Relaxed structures from a DFT study of the gas-phase ligand exchange MoI4 + AlH(CH3)2 → MoHI3 + Al(CH3)2I

They can include metastable forms and fragments. Learned potentials proposed many of the starting structures.

The products' complex (1 Al, 2 C, 7 H, 4 I and 1 Mo atoms, triplet), relaxed in ωB97X-D3(BJ):
15
pbc="F F F"
Mo -0.903 -0.251 -2.582
I 1.196 -1.462 -3.361
I -0.763 1.814 -0.913
I -1.577 1.203 -4.591
I -1.074 -1.89 -0.362
Al 0.107 0.055 0.916
C -0.85 0.443 2.561
H -0.682 -0.348 3.312
H -0.511 1.394 3.006
H -1.937 0.517 2.394
C 2.025 -0.068 0.648
H 2.279 -0.252 -0.408
H 2.535 0.859 0.961
H 2.452 -0.895 1.24
H -2.295 -1.12 -2.822

The reactants' complex (1 Al, 2 C, 7 H, 4 I and 1 Mo atoms, triplet), relaxed in ωB97X-D3(BJ):
15
pbc="F F F"
Mo -1.962 -1.939 0.936
I -3.615 -1.231 -0.837
I -2.543 -4.288 1.659
I -1.964 -0.457 2.97
I 0.425 -2.134 0.018
Al 0.994 0.695 0.246
C -0.691 1.41 -0.467
H -1.565 1.288 0.193
H -0.568 2.499 -0.62
H -0.945 0.98 -1.45
C 2.558 0.623 -0.936
H 2.295 0.315 -1.962
H 3.34 -0.063 -0.567
H 3.025 1.622 -1.012
H 1.216 0.68 1.828
